Relaxed structures from a DFT study of N at the coincidence interface of Rh(111) with β-Si3N4(0001)

They can include metastable forms and reference structures, such as a clean host or a free molecule. Learned potentials proposed many of the starting structures, and made any amorphous part.

A periodic cell (N97Rh125Si72), relaxed in r2SCAN with the first 67 atoms held:
294
Lattice="13.4368 0 0 -6.7184 11.6366 0 0 0 22.7301" pbc="T T T"
Rh 10.272 2.327 1.402
Rh 6.217 4.758 1.366
Rh -0.51 6.887 1.366
Rh 3.595 9.337 1.402
Rh -5.709 11.634 1.366
Rh -0.433 11.614 1.402
Rh -0.466 2.345 1.535
Rh 4.921 2.306 1.535
Rh 8.904 4.659 1.485
Rh 2.261 6.991 1.535
Rh -1.768 9.264 1.485
Rh 6.298 9.356 1.485
Rh 11.728 0.051 1.618
Rh 7.529 2.377 1.618
Rh 0.896 9.215 1.618
Rh 3.647 0.031 1.661
Rh 8.957 0.002 1.681
Rh 2.267 2.318 1.717
Rh -1.8 4.586 1.661
Rh 0.871 4.637 1.717
Rh 3.578 4.687 1.717
Rh -3.114 6.835 1.651
Rh 4.869 7.025 1.661
Rh 7.474 7.039 1.651
Rh -4.362 9.404 1.651
N 11.208 1.064 20.898
N 2.041 1.397 20.892
N 6.912 1.42 20.898
N 4.489 4.951 20.892
N 0.186 5.294 20.892
N 8.804 5.269 20.897
N -2.246 8.872 20.897
N 6.876 9.138 20.897
N 2.033 9.158 20.898
Si 5.164 1.6 20.961
Si -1.199 2.488 20.961
Si 9.484 3.67 20.998
Si -1.53 5.523 21.014
Si 5.545 6.323 21.014
Si 2.751 7.554 20.961
Si 5.152 9.348 20.998
Si -1.201 10.26 20.998
Si -4.018 11.432 21.014
N -2.229 3.908 21.07
N 4.496 7.736 21.07
N -2.269 11.634 21.07
N 2.239 3.881 22.198
N 8.957 0.002 22.286
Si 10.708 0.246 22.33
Si 7.87 1.396 22.33
Si 1.521 2.25 22.301
N -0.155 2.424 22.279
N 4.697 2.535 22.279
Si 4.01 4.075 22.301
Si 1.185 5.318 22.301
N 2.175 6.682 22.279
N -4.48 7.76 22.282
Si 1.574 10 22.33
N 9.006 2.753 22.417
Si 8.342 6.039 22.371
N 6.59 6.101 22.415
N -1.86 6.539 22.415
Si -2.683 8.087 22.371
Si 7.775 9.152 22.371
N 4.597 10.22 22.417
N -0.169 10.305 22.417
N -4.733 10.638 22.415
Rh 6.279 1.522 3.683
Rh 11.617 1.544 3.688
Rh 8.924 6.18 3.747
Rh -3.109 8.511 3.749
Rh 2.248 8.55 3.679
Rh 7.607 8.566 3.749
Rh 0.879 1.523 3.759
Rh 3.622 1.544 3.821
Rh 8.952 1.553 3.79
Rh -0.475 3.827 3.821
Rh 10.293 3.849 3.793
Rh 4.945 3.87 3.756
Rh 7.601 3.883 3.794
Rh -1.784 6.186 3.784
Rh 0.88 6.223 3.75
Rh 3.55 6.243 3.81
Rh 6.25 6.199 3.787
Rh -0.459 8.51 3.798
Rh 4.908 8.544 3.791
Rh 0.875 10.844 3.784
Rh 3.594 10.85 3.792
Rh -4.478 10.87 3.793
Rh -1.779 10.859 3.8
Rh 6.28 10.857 3.808
Rh 2.234 3.868 3.869
Rh 10.304 0.744 5.946
Rh 7.613 0.763 5.937
Rh -0.431 5.429 5.933
Rh 4.907 5.405 5.926
Rh 8.949 7.746 5.883
Rh 2.216 10.047 5.919
Rh 2.216 0.777 5.95
Rh 4.942 0.771 5.981
Rh 12.968 0.767 5.981
Rh 0.866 3.092 6.009
Rh 3.583 3.07 6.006
Rh 6.261 3.079 5.951
Rh 8.962 3.096 5.972
Rh 11.638 3.064 5.982
Rh 2.243 5.433 5.997
Rh 7.594 5.417 5.951
Rh 10.292 5.42 5.95
Rh -1.796 7.734 5.966
Rh 0.894 7.748 5.97
Rh 3.555 7.756 5.972
Rh 6.267 7.752 5.956
Rh -3.141 10.065 5.964
Rh -0.469 10.064 5.978
Rh 4.926 10.06 5.989
Rh 7.61 10.082 5.971
Rh 3.543 0.01 8.094
Rh 6.261 0.006 8.14
Rh 7.622 2.315 8.11
Rh 10.325 2.275 8.134
Rh 3.579 4.632 8.146
Rh 6.248 4.619 8.085
Rh 8.979 4.641 8.139
Rh -1.759 4.65 8.082
Rh 0.89 4.651 8.149
Rh 4.904 6.931 8.081
Rh -3.192 6.981 8.132
Rh -0.439 6.977 8.127
Rh 7.646 6.988 8.132
Rh -4.485 9.249 8.136
Rh 3.544 9.255 8.138
Rh -5.85 11.628 8.138
Rh 2.231 11.579 8.068
Rh 2.22 2.309 8.16
Rh -1.833 9.307 8.176
Rh 0.832 9.28 8.173
Rh 6.263 9.25 8.175
Rh 4.94 11.559 8.199
Rh -0.438 2.304 8.272
Rh 4.909 2.324 8.263
Rh 2.221 6.944 8.264
Rh 6.322 6.184 10.177
Rh -1.834 6.26 10.182
Rh -4.514 10.794 10.189
Rh 8.988 1.31 10.277
Rh 6.361 1.559 10.345
Rh 2.237 3.865 10.282
Rh 7.516 3.934 10.277
Rh 10.546 3.897 10.266
Rh 4.813 8.38 10.289
Rh 0.84 10.838 10.305
Rh 3.57 10.761 10.318
Rh -1.856 10.997 10.291
Rh 11.653 1.367 10.37
Rh -0.528 8.543 10.447
Rh 2.106 8.557 10.362
Rh 0.931 1.453 10.521
Rh 3.54 1.693 10.514
Rh -0.282 3.794 10.505
Rh 4.945 3.941 10.503
Rh 3.453 6.095 10.523
Rh 0.802 6.192 10.488
Rh 8.957 6.19 10.479
Rh -3.159 8.548 10.476
Rh 7.593 8.482 10.47
Rh 6.275 10.751 10.464
N 8.98 3.005 11.091
N 2.094 1.383 12.281
N 4.511 5.012 12.282
N 0.17 5.291 12.278
Si -1.545 5.583 12.325
Si 5.636 6.354 12.327
N -2.146 8.727 12.286
N 6.98 9.295 12.284
Si 5.264 9.494 12.329
Si -1.112 10.108 12.324
Si -4.004 11.387 12.315
N 11.279 1.221 12.402
N 6.789 1.433 12.401
Si 5.1 1.578 12.374
Si -1.151 2.583 12.375
N 11.137 3.966 12.398
N 8.759 5.352 12.388
Si 2.857 7.519 12.376
N 4.624 7.831 12.384
N 2.185 9.086 12.384
N -2.221 11.512 12.382
Si 9.398 3.797 12.555
N 8.973 0.03 13.615
N 2.258 3.898 13.593
Si 10.718 0.263 13.681
Si 7.892 1.419 13.695
Si 1.581 2.297 13.686
Si 3.982 4.108 13.682
Si 1.212 5.288 13.679
N -4.458 7.808 13.7
Si -2.718 7.95 13.72
Si 7.954 9.214 13.717
Si 1.601 10.031 13.672
N -0.149 2.529 13.787
N 4.637 2.488 13.776
Si 8.278 6.214 13.761
N -2.004 6.376 13.793
N 6.546 6.362 13.799
N 2.274 6.675 13.772
N -0.151 10.168 13.752
N 4.738 10.304 13.756
N -4.472 10.61 13.784
N 8.902 2.857 13.872
N 4.504 0.015 15.156
N 11.216 1.059 15.176
N 2.027 1.437 15.159
N 6.942 1.435 15.183
Si 5.202 1.629 15.191
Si -1.184 2.472 15.195
N -2.231 3.892 15.186
N 4.504 4.926 15.156
N 0.24 5.326 15.152
N 8.749 5.328 15.217
Si -1.51 5.5 15.204
Si 5.526 6.36 15.202
Si 2.738 7.588 15.189
N 4.487 7.783 15.159
N -2.212 8.808 15.17
N 2.038 9.195 15.167
N 6.951 9.215 15.165
Si 5.202 9.398 15.179
Si -1.173 10.225 15.178
Si -3.965 11.472 15.198
Si 9.449 3.714 15.27
N 8.968 0.015 16.595
Si 10.714 0.207 16.602
Si 7.924 1.426 16.614
Si 1.542 2.284 16.602
N -0.209 2.457 16.632
N 4.721 2.48 16.627
N 2.251 3.894 16.584
Si 4 4.084 16.598
Si 1.211 5.312 16.597
Si 8.257 6.175 16.642
N 6.503 6.343 16.649
N -1.991 6.362 16.641
N 2.234 6.742 16.622
N -4.47 7.781 16.623
Si -2.72 7.967 16.612
Si 7.926 9.197 16.61
Si 1.544 10.043 16.6
N -0.208 10.213 16.629
N 4.721 10.239 16.628
N -4.481 10.626 16.634
N 8.946 2.86 16.682
N 2.009 1.419 18.045
N 4.504 4.918 18.046
N 0.225 5.33 18.04
N 2.007 9.182 18.047
N 4.482 0.008 18.088
N 11.219 1.036 18.051
N 6.943 1.442 18.055
Si 5.191 1.617 18.066
Si -1.196 2.471 18.068
Si 9.456 3.702 18.111
N -2.235 3.894 18.102
N 8.73 5.304 18.074
Si -1.526 5.506 18.09
Si 5.525 6.351 18.093
Si 2.736 7.579 18.065
N 4.484 7.768 18.091
N -2.216 8.802 18.056
N 6.941 9.21 18.05
Si 5.19 9.377 18.075
Si -1.192 10.231 18.076
Si -3.985 11.452 18.088
N 8.961 0.005 19.51
Si 10.71 0.188 19.481
Si 7.926 1.424 19.486
Si 1.527 2.274 19.48
N -0.222 2.457 19.499
N 4.709 2.464 19.497
N 8.962 2.844 19.54
N 2.241 3.885 19.492
Si 3.994 4.07 19.477
Si 1.204 5.31 19.477
Si 8.258 6.158 19.506
N 6.51 6.328 19.539
N -2.004 6.365 19.536
N 2.236 6.733 19.493
N -4.478 7.768 19.521
Si -2.73 7.966 19.493
Si 7.911 9.179 19.494
Si 1.526 10.036 19.482
N -0.221 10.226 19.527
N 4.701 10.217 19.526
N -4.5 10.606 19.532

A periodic cell (N97Rh125Si72), relaxed in r2SCAN with the first 67 atoms held:
294
Lattice="13.4368 0 0 -6.7184 11.6366 0 0 0 22.7301" pbc="T T T"
Rh 10.272 2.327 1.402
Rh 6.217 4.758 1.366
Rh -0.51 6.887 1.366
Rh 3.595 9.337 1.402
Rh -5.709 11.634 1.366
Rh -0.433 11.614 1.402
Rh -0.466 2.345 1.535
Rh 4.921 2.306 1.535
Rh 8.904 4.659 1.485
Rh 2.261 6.991 1.535
Rh -1.768 9.264 1.485
Rh 6.298 9.356 1.485
Rh 11.728 0.051 1.618
Rh 7.529 2.377 1.618
Rh 0.896 9.215 1.618
Rh 3.647 0.031 1.661
Rh 8.957 0.002 1.681
Rh 2.267 2.318 1.717
Rh -1.8 4.586 1.661
Rh 0.871 4.637 1.717
Rh 3.578 4.687 1.717
Rh -3.114 6.835 1.651
Rh 4.869 7.025 1.661
Rh 7.474 7.039 1.651
Rh -4.362 9.404 1.651
N 11.208 1.064 20.898
N 2.041 1.397 20.892
N 6.912 1.42 20.898
N 4.489 4.951 20.892
N 0.186 5.294 20.892
N 8.804 5.269 20.897
N -2.246 8.872 20.897
N 6.876 9.138 20.897
N 2.033 9.158 20.898
Si 5.164 1.6 20.961
Si -1.199 2.488 20.961
Si 9.484 3.67 20.998
Si -1.53 5.523 21.014
Si 5.545 6.323 21.014
Si 2.751 7.554 20.961
Si 5.152 9.348 20.998
Si -1.201 10.26 20.998
Si -4.018 11.432 21.014
N -2.229 3.908 21.07
N 4.496 7.736 21.07
N -2.269 11.634 21.07
N 2.239 3.881 22.198
N 8.957 0.002 22.286
Si 10.708 0.246 22.33
Si 7.87 1.396 22.33
Si 1.521 2.25 22.301
N -0.155 2.424 22.279
N 4.697 2.535 22.279
Si 4.01 4.075 22.301
Si 1.185 5.318 22.301
N 2.175 6.682 22.279
N -4.48 7.76 22.282
Si 1.574 10 22.33
N 9.006 2.753 22.417
Si 8.342 6.039 22.371
N 6.59 6.101 22.415
N -1.86 6.539 22.415
Si -2.683 8.087 22.371
Si 7.775 9.152 22.371
N 4.597 10.22 22.417
N -0.169 10.305 22.417
N -4.733 10.638 22.415
Rh 6.287 1.531 3.687
Rh 11.616 1.551 3.685
Rh 8.927 6.186 3.75
Rh -3.103 8.519 3.749
Rh 2.25 8.56 3.687
Rh 0.882 1.531 3.761
Rh 3.629 1.554 3.82
Rh 8.956 1.564 3.797
Rh -0.47 3.839 3.823
Rh 4.95 3.88 3.762
Rh 7.606 3.89 3.802
Rh 10.296 3.86 3.799
Rh -1.783 6.194 3.791
Rh 0.882 6.227 3.759
Rh 3.559 6.247 3.822
Rh 6.255 6.205 3.793
Rh -0.453 8.522 3.803
Rh 4.912 8.552 3.793
Rh 7.61 8.572 3.75
Rh -4.473 10.877 3.792
Rh -1.772 10.866 3.799
Rh 0.884 10.854 3.797
Rh 3.594 10.858 3.801
Rh 6.284 10.863 3.803
Rh 2.24 3.878 3.871
Rh 2.225 0.789 5.947
Rh 7.612 0.793 5.946
Rh 10.316 0.77 5.949
Rh -0.429 5.437 5.948
Rh 4.923 5.411 5.949
Rh -4.48 7.759 5.881
Rh 2.223 10.074 5.949
Rh 4.944 0.789 5.971
Rh 12.982 0.783 5.964
Rh 0.878 3.107 6.009
Rh 3.588 3.086 6.008
Rh 6.269 3.094 5.968
Rh 8.965 3.115 5.994
Rh 11.647 3.083 5.976
Rh 2.252 5.443 6.005
Rh 7.604 5.427 5.964
Rh 10.293 5.432 5.964
Rh -1.785 7.752 5.965
Rh 0.903 7.76 5.965
Rh 3.567 7.767 5.975
Rh 6.275 7.765 5.961
Rh -5.82 10.095 5.968
Rh -3.132 10.078 5.964
Rh -0.46 10.086 5.994
Rh 4.932 10.075 5.994
Rh 0.875 0.009 8.133
Rh 3.552 0.027 8.091
Rh 8.959 0.001 8.099
Rh 6.267 0.055 8.14
Rh 10.351 2.305 8.143
Rh 6.272 4.63 8.134
Rh -1.751 4.667 8.094
Rh 4.92 6.943 8.092
Rh -3.175 7.004 8.13
Rh -0.43 6.994 8.131
Rh 7.652 7.005 8.126
Rh -4.479 9.262 8.131
Rh 3.538 9.277 8.139
Rh 2.229 2.323 8.163
Rh 7.628 2.369 8.173
Rh 3.59 4.646 8.158
Rh 0.901 4.666 8.16
Rh 8.991 4.667 8.182
Rh -1.819 9.333 8.181
Rh 0.852 9.296 8.171
Rh 6.263 9.275 8.182
Rh 4.957 11.604 8.171
Rh -0.422 2.328 8.267
Rh 4.915 2.345 8.268
Rh 2.23 6.959 8.264
Rh 6.338 6.202 10.18
Rh -1.823 6.267 10.181
Rh -4.514 10.803 10.177
Rh 9.007 1.659 10.32
Rh 2.243 3.876 10.292
Rh 10.491 3.857 10.299
Rh 4.818 8.383 10.299
Rh 0.781 10.847 10.317
Rh 3.652 10.763 10.318
Rh -1.866 11.031 10.298
Rh 11.688 1.416 10.38
Rh 6.369 1.655 10.381
Rh 2.104 8.561 10.379
Rh 0.946 1.47 10.513
Rh 3.555 1.711 10.518
Rh -0.291 3.821 10.52
Rh 7.676 3.949 10.488
Rh 4.976 3.954 10.513
Rh 3.463 6.097 10.523
Rh 0.805 6.2 10.507
Rh 8.993 6.219 10.457
Rh 7.603 8.494 10.473
Rh -3.161 8.558 10.471
Rh -0.533 8.55 10.467
Rh 6.301 10.775 10.478
N 8.959 -0.001 11.136
N 2.08 1.362 12.284
Si 9.316 3.68 12.331
N 4.492 4.996 12.28
N 0.142 5.27 12.281
N 8.626 5.264 12.277
Si -1.58 5.559 12.315
Si 5.603 6.344 12.313
N -2.164 8.719 12.287
N 6.963 9.285 12.284
Si 5.248 9.484 12.331
Si -1.131 10.101 12.33
Si -4.025 11.363 12.315
N 11.282 1.204 12.414
N 6.751 1.409 12.415
Si 5.067 1.561 12.389
Si -1.181 2.586 12.388
N 11.081 3.949 12.387
Si 2.83 7.484 12.389
N 4.598 7.821 12.387
N 2.12 9.019 12.414
N -2.244 11.498 12.387
N 2.238 3.877 13.587
Si 10.704 0.248 13.694
Si 7.868 1.387 13.694
Si 1.565 2.276 13.683
Si 3.96 4.094 13.683
Si 1.189 5.26 13.683
Si 8.232 6.161 13.707
N 8.955 7.754 13.655
Si -2.74 7.926 13.711
Si 7.939 9.178 13.71
Si 1.58 9.997 13.693
N 2.239 11.635 13.701
N -0.162 2.525 13.787
N 4.61 2.475 13.786
N 8.884 2.822 13.76
N -2.037 6.349 13.784
N 6.516 6.343 13.783
N 2.268 6.632 13.786
N -0.171 10.159 13.758
N 4.721 10.287 13.759
N -4.482 10.574 13.785
N 4.487 -0.001 15.159
N 11.208 1.045 15.182
N 2.007 1.413 15.155
N 6.926 1.426 15.182
Si 5.185 1.615 15.195
Si -1.194 2.457 15.195
Si 9.436 3.683 15.18
N 11.192 3.87 15.159
N 4.488 4.909 15.154
N 0.22 5.311 15.155
N 8.726 5.294 15.159
Si -1.531 5.478 15.196
Si 5.508 6.342 15.195
Si 2.725 7.561 15.195
N 4.473 7.765 15.159
N -2.233 8.788 15.162
N 2.018 9.163 15.182
N 6.94 9.187 15.162
Si 5.189 9.379 15.18
Si -1.192 10.208 15.179
Si -3.98 11.45 15.196
N 8.957 0 16.609
Si 10.703 0.193 16.607
Si 7.916 1.416 16.607
Si 1.531 2.267 16.598
N -0.218 2.446 16.63
N 4.707 2.467 16.63
N 8.941 2.849 16.629
N 2.238 3.878 16.58
Si 3.987 4.071 16.598
Si 1.197 5.296 16.598
Si 8.248 6.147 16.605
N -2.007 6.343 16.635
N 6.495 6.323 16.634
N 2.226 6.722 16.63
N 8.957 7.757 16.601
Si -2.732 7.949 16.607
Si 7.917 9.176 16.607
Si 1.532 10.027 16.606
N -0.222 10.198 16.628
N 4.714 10.225 16.628
N -4.492 10.607 16.635
N 2.001 1.408 18.043
N 4.498 4.909 18.042
N 0.217 5.321 18.043
N 8.723 5.29 18.049
N -2.225 8.79 18.05
N 6.936 9.195 18.05
N 11.213 1.027 18.051
N 6.94 1.441 18.052
Si 5.186 1.609 18.067
Si -1.202 2.462 18.067
Si 9.45 3.688 18.075
N -2.241 3.882 18.089
Si -1.534 5.494 18.087
Si 5.523 6.339 18.087
Si 2.731 7.567 18.067
N 4.481 7.757 18.089
N 2 9.17 18.051
Si 5.185 9.366 18.076
Si -1.201 10.221 18.075
Si -3.992 11.441 18.087
N -2.243 11.635 18.089
N 8.957 0.001 19.514
Si 10.706 0.183 19.483
Si 7.925 1.424 19.483
Si 1.524 2.269 19.477
N -0.225 2.454 19.497
N 4.706 2.46 19.497
N 8.962 2.844 19.525
N 2.239 3.88 19.49
Si 3.991 4.067 19.477
Si 1.2 5.305 19.477
Si 8.258 6.145 19.492
N 6.509 6.319 19.533
N -2.008 6.359 19.533
N 2.235 6.727 19.497
N -4.48 7.759 19.513
Si -2.733 7.96 19.493
Si 7.909 9.171 19.493
Si 1.522 10.032 19.483
N -0.226 10.22 19.525
N 4.698 10.212 19.525
N -4.503 10.599 19.534

A periodic cell (N97Rh125Si72), relaxed in r2SCAN with the first 67 atoms held:
294
Lattice="13.4368 0 0 -6.7184 11.6366 0 0 0 22.7301" pbc="T T T"
Rh 10.272 2.327 1.402
Rh 6.217 4.758 1.366
Rh -0.51 6.887 1.366
Rh 3.595 9.337 1.402
Rh -5.709 11.634 1.366
Rh -0.433 11.614 1.402
Rh -0.466 2.345 1.535
Rh 4.921 2.306 1.535
Rh 8.904 4.659 1.485
Rh 2.261 6.991 1.535
Rh -1.768 9.264 1.485
Rh 6.298 9.356 1.485
Rh 11.728 0.051 1.618
Rh 7.529 2.377 1.618
Rh 0.896 9.215 1.618
Rh 3.647 0.031 1.661
Rh 8.957 0.002 1.681
Rh 2.267 2.318 1.717
Rh -1.8 4.586 1.661
Rh 0.871 4.637 1.717
Rh 3.578 4.687 1.717
Rh -3.114 6.835 1.651
Rh 4.869 7.025 1.661
Rh 7.474 7.039 1.651
Rh -4.362 9.404 1.651
N 11.208 1.064 20.898
N 2.041 1.397 20.892
N 6.912 1.42 20.898
N 4.489 4.951 20.892
N 0.186 5.294 20.892
N 8.804 5.269 20.897
N -2.246 8.872 20.897
N 6.876 9.138 20.897
N 2.033 9.158 20.898
Si 5.164 1.6 20.961
Si -1.199 2.488 20.961
Si 9.484 3.67 20.998
Si -1.53 5.523 21.014
Si 5.545 6.323 21.014
Si 2.751 7.554 20.961
Si 5.152 9.348 20.998
Si -1.201 10.26 20.998
Si -4.018 11.432 21.014
N -2.229 3.908 21.07
N 4.496 7.736 21.07
N -2.269 11.634 21.07
N 2.239 3.881 22.198
N 8.957 0.002 22.286
Si 10.708 0.246 22.33
Si 7.87 1.396 22.33
Si 1.521 2.25 22.301
N -0.155 2.424 22.279
N 4.697 2.535 22.279
Si 4.01 4.075 22.301
Si 1.185 5.318 22.301
N 2.175 6.682 22.279
N -4.48 7.76 22.282
Si 1.574 10 22.33
N 9.006 2.753 22.417
Si 8.342 6.039 22.371
N 6.59 6.101 22.415
N -1.86 6.539 22.415
Si -2.683 8.087 22.371
Si 7.775 9.152 22.371
N 4.597 10.22 22.417
N -0.169 10.305 22.417
N -4.733 10.638 22.415
Rh 6.284 1.536 3.692
Rh 11.621 1.55 3.69
Rh 8.925 6.174 3.733
Rh -3.092 8.524 3.732
Rh 2.247 8.555 3.692
Rh 7.6 8.579 3.733
Rh 0.884 1.534 3.763
Rh 3.629 1.555 3.822
Rh 8.956 1.563 3.792
Rh -0.469 3.837 3.825
Rh 4.946 3.88 3.764
Rh 7.598 3.889 3.8
Rh 10.299 3.854 3.796
Rh -1.776 6.189 3.785
Rh 0.883 6.224 3.761
Rh 3.557 6.246 3.824
Rh 6.247 6.2 3.786
Rh -0.45 8.516 3.801
Rh 4.905 8.55 3.79
Rh -4.473 10.884 3.785
Rh -1.77 10.872 3.796
Rh 0.883 10.854 3.792
Rh 3.593 10.857 3.796
Rh 6.285 10.869 3.803
Rh 2.239 3.877 3.875
Rh 8.956 7.759 5.819
Rh 2.224 0.793 5.949
Rh 10.289 5.418 5.95
Rh 6.265 7.774 5.947
Rh 4.956 0.79 5.982
Rh 7.621 0.789 5.95
Rh 10.307 0.763 5.952
Rh 12.973 0.782 5.971
Rh 0.874 3.105 6.011
Rh 3.591 3.084 6.012
Rh 6.274 3.088 5.976
Rh 8.963 3.104 5.975
Rh 11.641 3.071 5.987
Rh -0.427 5.435 5.951
Rh 2.251 5.447 6.008
Rh 4.919 5.41 5.952
Rh 7.603 5.433 5.962
Rh -1.791 7.747 5.961
Rh 0.904 7.767 5.973
Rh 3.558 7.776 5.985
Rh -5.814 10.093 5.965
Rh -3.12 10.083 5.952
Rh -0.451 10.09 5.974
Rh 2.222 10.084 5.952
Rh 4.923 10.08 5.975
Rh 0.87 0.02 8.129
Rh 3.56 0.035 8.093
Rh 8.958 0 8.129
Rh 6.267 4.622 8.132
Rh -1.751 4.657 8.097
Rh 4.909 6.947 8.094
Rh -3.125 6.965 8.059
Rh -0.421 6.995 8.131
Rh 7.594 6.98 8.057
Rh -4.471 9.326 8.064
Rh 6.277 0.048 8.156
Rh 2.226 2.327 8.167
Rh 10.338 2.299 8.158
Rh 7.644 2.356 8.183
Rh 3.587 4.644 8.162
Rh 8.99 4.621 8.163
Rh 0.903 4.666 8.163
Rh 0.854 9.319 8.179
Rh 3.539 9.29 8.155
Rh 6.224 9.297 8.164
Rh -1.779 9.353 8.164
Rh 4.936 11.597 8.179
Rh -0.428 2.326 8.271
Rh 4.918 2.343 8.272
Rh 2.229 6.965 8.27
N -4.48 7.761 9.419
Rh 6.323 6.186 10.195
Rh -1.802 6.263 10.197
Rh -4.524 10.828 10.196
Rh 9.002 1.547 10.329
Rh 10.465 3.847 10.306
Rh 2.241 3.875 10.301
Rh 4.818 8.409 10.305
Rh 3.562 10.819 10.331
Rh 0.872 10.897 10.329
Rh -1.846 11.011 10.305
Rh 11.632 1.412 10.367
Rh 6.4 1.611 10.369
Rh 7.672 3.891 10.427
Rh -0.488 8.575 10.41
Rh 2.123 8.611 10.367
Rh 6.251 10.804 10.407
Rh 0.925 1.477 10.524
Rh 3.545 1.702 10.514
Rh -0.296 3.835 10.515
Rh 4.979 3.937 10.522
Rh 3.471 6.094 10.518
Rh 9.011 6.125 10.538
Rh 0.817 6.215 10.52
Rh 7.516 8.529 10.55
Rh -3.095 8.626 10.55
N 2.078 1.365 12.287
Si 9.319 3.667 12.346
N 4.491 4.994 12.283
N 8.64 5.238 12.345
N 0.145 5.271 12.284
Si -1.58 5.556 12.325
Si 5.6 6.345 12.324
Si 5.236 9.487 12.346
Si -1.12 10.112 12.346
Si -4.024 11.367 12.327
N 11.25 1.204 12.397
N 6.767 1.381 12.398
Si 5.077 1.57 12.372
Si -1.178 2.574 12.371
N 11.088 3.94 12.388
Si 2.817 7.49 12.372
N 4.586 7.819 12.388
N -2.146 8.745 12.353
N 2.137 9.049 12.396
N 6.933 9.283 12.354
N -2.24 11.509 12.388
N 8.957 -0.001 13.615
N 2.238 3.878 13.594
Si 10.695 0.247 13.684
Si 7.874 1.38 13.685
Si 1.561 2.277 13.686
Si 3.962 4.092 13.684
Si 1.19 5.264 13.685
Si 8.235 6.161 13.736
N 8.956 7.755 13.68
Si -2.74 7.929 13.74
Si 7.937 9.176 13.741
Si 1.585 10.007 13.684
N -0.169 2.509 13.778
N 4.628 2.477 13.778
N 8.889 2.809 13.772
N -2.037 6.348 13.794
N 6.515 6.344 13.793
N 2.256 6.648 13.778
N -0.16 10.171 13.771
N 4.707 10.29 13.771
N -4.482 10.575 13.796
N 4.49 0 15.162
N 11.199 1.044 15.175
N 2.01 1.416 15.158
N 6.931 1.419 15.175
Si 5.191 1.614 15.191
Si -1.199 2.454 15.191
Si 9.435 3.68 15.188
N 11.191 3.868 15.162
N 4.484 4.912 15.156
N 0.221 5.307 15.157
N 8.723 5.29 15.182
Si -1.531 5.476 15.202
Si 5.507 6.344 15.201
Si 2.724 7.567 15.19
N 4.472 7.767 15.161
N -2.227 8.788 15.184
N 2.022 9.172 15.175
N 6.938 9.192 15.185
Si 5.188 9.381 15.188
Si -1.189 10.209 15.187
Si -3.979 11.451 15.203
N 8.957 0 16.593
Si 10.703 0.193 16.603
Si 7.917 1.415 16.604
Si 1.53 2.268 16.599
N -0.22 2.443 16.626
N 4.712 2.468 16.626
N 8.941 2.847 16.635
N 2.238 3.879 16.584
Si 3.987 4.071 16.599
Si 1.198 5.298 16.599
Si 8.247 6.148 16.619
N -2.007 6.34 16.641
N 6.493 6.324 16.64
N 2.224 6.726 16.626
N -4.48 7.758 16.616
Si -2.73 7.947 16.621
Si 7.918 9.178 16.621
Si 1.533 10.028 16.603
N -0.219 10.199 16.634
N 4.712 10.227 16.634
N -4.489 10.608 16.642
N 11.211 1.028 18.049
N 2.002 1.409 18.044
N 6.941 1.439 18.049
N 4.497 4.909 18.044
N 0.218 5.32 18.044
N 2.001 9.172 18.049
N 4.477 -0.001 18.091
Si 5.188 1.609 18.065
Si -1.202 2.461 18.065
Si 9.45 3.687 18.079
N -2.241 3.881 18.091
N 8.722 5.288 18.058
Si -1.534 5.492 18.091
Si 5.521 6.34 18.09
Si 2.73 7.569 18.065
N 4.48 7.758 18.091
N -2.223 8.79 18.059
N 6.935 9.197 18.059
Si 5.184 9.367 18.08
Si -1.2 10.221 18.079
Si -3.99 11.443 18.091
N 8.957 0.001 19.51
Si 10.705 0.184 19.483
Si 7.925 1.424 19.483
Si 1.523 2.269 19.478
N -0.226 2.453 19.496
N 4.707 2.46 19.496
N 8.961 2.843 19.528
N 2.239 3.88 19.492
Si 3.991 4.066 19.478
Si 1.201 5.305 19.478
Si 8.257 6.146 19.497
N 6.508 6.319 19.535
N -2.009 6.358 19.536
N 2.234 6.728 19.496
N -4.48 7.759 19.519
Si -2.733 7.959 19.497
Si 7.91 9.172 19.497
Si 1.523 10.032 19.482
N -0.224 10.221 19.527
N 4.697 10.213 19.527
N -4.502 10.6 19.536
